Relaxed structures from a DFT study of these cases:
- perovskite BaTiO3 with 7 Sn for Ti in 8 formula units; one quasi-random cell, stress-free
- perovskite BaSnO3; stress-free

They can include metastable forms, forms that only their symmetry keeps from distorting, and reference structures, such as a clean host or a free molecule. Many lattices were held, and may come from another functional. Learned potentials proposed many of the starting structures, and made any amorphous part.

A crystal, started in the perovskite structure (Ba8Sn7TiO24), relaxed in PBEsol with the lattice free:
{"group": "Pm-3m", "cell": {"a": 8.207}, "sites": [["Ba", "8g", 0.2518, 0.2518, 0.2518], ["O", "6e", 0, 0, 0.2504], ["O", "6f", 0.2572, 0.5, 0.5], ["O", "12h", 0, 0.2505, 0.5], ["Sn", "1a", 0, 0, 0], ["Sn", "3c", 0, 0.5, 0.5], ["Sn", "3d", 0, 0, 0.5], ["Ti", "1b", 0.5, 0.5, 0.5]]}

A crystal, started in the perovskite structure (Ba8Sn7TiO24), relaxed in r2SCAN+rVV10 with the lattice free:
{"group": "Pm-3m", "cell": {"a": 8.208}, "sites": [["Ba", "8g", 0.2517, 0.2517, 0.2517], ["O", "6e", 0, 0, 0.2504], ["O", "6f", 0.2567, 0.5, 0.5], ["O", "12h", 0, 0.2505, 0.5], ["Sn", "1a", 0, 0, 0], ["Sn", "3c", 0, 0.5, 0.5], ["Sn", "3d", 0, 0, 0.5], ["Ti", "1b", 0.5, 0.5, 0.5]]}

A crystal, started in the perovskite structure (Ba8Sn7TiO24), relaxed in LDA with the lattice free:
{"group": "Pm-3m", "cell": {"a": 8.134}, "sites": [["Ba", "8g", 0.2518, 0.2518, 0.2518], ["O", "6e", 0, 0, 0.2504], ["O", "6f", 0.2572, 0.5, 0.5], ["O", "12h", 0, 0.2505, 0.5], ["Sn", "1a", 0, 0, 0], ["Sn", "3c", 0, 0.5, 0.5], ["Sn", "3d", 0, 0, 0.5], ["Ti", "1b", 0.5, 0.5, 0.5]]}
